Relaxed structures: LiSr2AuO4

Biaxial strain was applied to LiSr2AuO4 in the (001) plane. Positive strain is tensile. The atoms and the rest of the lattice relaxed, so that the only stress is the imposed one.

LiSr2AuO4 (P4/mmm), -2% biaxial strain in the (001) plane, relaxed in HSE06 (VASP):
{"group": "P4/mmm", "cell": {"a": 5.594, "c": 3.451}, "sites": [["Au", "1c", 0.5, 0.5, 0], ["Li", "1a", 0, 0, 0], ["O", "4j", 0.2492, 0.2492, 0], ["Sr", "2e", 0, 0.5, 0.5]]}

LiSr2AuO4 (P4/mmm), -2% biaxial strain in the (001) plane, relaxed in PBEsol (Quantum ESPRESSO):
{"group": "P4/mmm", "cell": {"a": 5.569, "c": 3.416}, "sites": [["Au", "1c", 0.5, 0.5, 0], ["Li", "1a", 0, 0, 0], ["O", "4j", 0.2472, 0.2472, 0], ["Sr", "2e", 0, 0.5, 0.5]]}

LiSr2AuO4 (P4/mmm), -2% biaxial strain in the (001) plane, relaxed in r2SCAN (VASP):
{"group": "P4/mmm", "cell": {"a": 5.602, "c": 3.449}, "sites": [["Au", "1c", 0.5, 0.5, 0], ["Li", "1a", 0, 0, 0], ["O", "4j", 0.2476, 0.2476, 0], ["Sr", "2e", 0, 0.5, 0.5]]}

LiSr2AuO4 (P4/mmm), -1% biaxial strain in the (001) plane, relaxed in HSE06 (VASP):
{"group": "P4/mmm", "cell": {"a": 5.651, "c": 3.437}, "sites": [["Au", "1c", 0.5, 0.5, 0], ["Li", "1a", 0, 0, 0], ["O", "4j", 0.2505, 0.2505, 0], ["Sr", "2e", 0, 0.5, 0.5]]}

LiSr2AuO4 (P4/mmm), -1% biaxial strain in the (001) plane, relaxed in PBEsol (Quantum ESPRESSO):
{"group": "P4/mmm", "cell": {"a": 5.626, "c": 3.401}, "sites": [["Au", "1c", 0.5, 0.5, 0], ["Li", "1a", 0, 0, 0], ["O", "4j", 0.2485, 0.2485, 0], ["Sr", "2e", 0, 0.5, 0.5]]}

LiSr2AuO4 (P4/mmm), -1% biaxial strain in the (001) plane, relaxed in r2SCAN (VASP):
{"group": "P4/mmm", "cell": {"a": 5.659, "c": 3.434}, "sites": [["Au", "1c", 0.5, 0.5, 0], ["Li", "1a", 0, 0, 0], ["O", "4j", 0.2489, 0.2489, 0], ["Sr", "2e", 0, 0.5, 0.5]]}

LiSr2AuO4 (P4/mmm), +1% biaxial strain in the (001) plane, relaxed in HSE06 (VASP):
{"group": "P4/mmm", "cell": {"a": 5.766, "c": 3.412}, "sites": [["Au", "1c", 0.5, 0.5, 0], ["Li", "1a", 0, 0, 0], ["O", "4j", 0.2533, 0.2533, 0], ["Sr", "2e", 0, 0.5, 0.5]]}

LiSr2AuO4 (P4/mmm), +1% biaxial strain in the (001) plane, relaxed in PBEsol (Quantum ESPRESSO):
{"group": "P4/mmm", "cell": {"a": 5.74, "c": 3.374}, "sites": [["Au", "1c", 0.5, 0.5, 0], ["Li", "1a", 0, 0, 0], ["O", "4j", 0.2513, 0.2513, 0], ["Sr", "2e", 0, 0.5, 0.5]]}

LiSr2AuO4 (P4/mmm), +1% biaxial strain in the (001) plane, relaxed in r2SCAN (VASP):
{"group": "P4/mmm", "cell": {"a": 5.773, "c": 3.408}, "sites": [["Au", "1c", 0.5, 0.5, 0], ["Li", "1a", 0, 0, 0], ["O", "4j", 0.2515, 0.2515, 0], ["Sr", "2e", 0, 0.5, 0.5]]}

LiSr2AuO4 (P4/mmm), +2% biaxial strain in the (001) plane, relaxed in HSE06 (VASP):
{"group": "P4/mmm", "cell": {"a": 5.823, "c": 3.401}, "sites": [["Au", "1c", 0.5, 0.5, 0], ["Li", "1a", 0, 0, 0], ["O", "4j", 0.2547, 0.2547, 0], ["Sr", "2e", 0, 0.5, 0.5]]}

LiSr2AuO4 (P4/mmm), +2% biaxial strain in the (001) plane, relaxed in PBEsol (Quantum ESPRESSO):
{"group": "P4/mmm", "cell": {"a": 5.796, "c": 3.363}, "sites": [["Au", "1c", 0.5, 0.5, 0], ["Li", "1a", 0, 0, 0], ["O", "4j", 0.2526, 0.2526, 0], ["Sr", "2e", 0, 0.5, 0.5]]}

LiSr2AuO4 (P4/mmm), +2% biaxial strain in the (001) plane, relaxed in r2SCAN (VASP):
{"group": "P4/mmm", "cell": {"a": 5.831, "c": 3.396}, "sites": [["Au", "1c", 0.5, 0.5, 0], ["Li", "1a", 0, 0, 0], ["O", "4j", 0.2529, 0.2529, 0], ["Sr", "2e", 0, 0.5, 0.5]]}

LiSr2AuO4 (P4/mmm), +2% biaxial strain in the (001) plane, other dimensions held, relaxed in HSE06 (VASP):
{"group": "P4/mmm", "cell": {"a": 5.823, "c": 3.424}, "sites": [["Au", "1c", 0.5, 0.5, 0], ["Li", "1a", 0, 0, 0], ["O", "4j", 0.2547, 0.2547, 0], ["Sr", "2e", 0, 0.5, 0.5]]}

LiSr2AuO4 (P4/mmm), +2% biaxial strain in the (001) plane, other dimensions held, relaxed in PBEsol (Quantum ESPRESSO):
{"group": "P4/mmm", "cell": {"a": 5.796, "c": 3.387}, "sites": [["Au", "1c", 0.5, 0.5, 0], ["Li", "1a", 0, 0, 0], ["O", "4j", 0.2527, 0.2527, 0], ["Sr", "2e", 0, 0.5, 0.5]]}

LiSr2AuO4 (P4/mmm), +2% biaxial strain in the (001) plane, other dimensions held, relaxed in r2SCAN (VASP):
{"group": "P4/mmm", "cell": {"a": 5.831, "c": 3.42}, "sites": [["Au", "1c", 0.5, 0.5, 0], ["Li", "1a", 0, 0, 0], ["O", "4j", 0.2529, 0.2529, 0], ["Sr", "2e", 0, 0.5, 0.5]]}
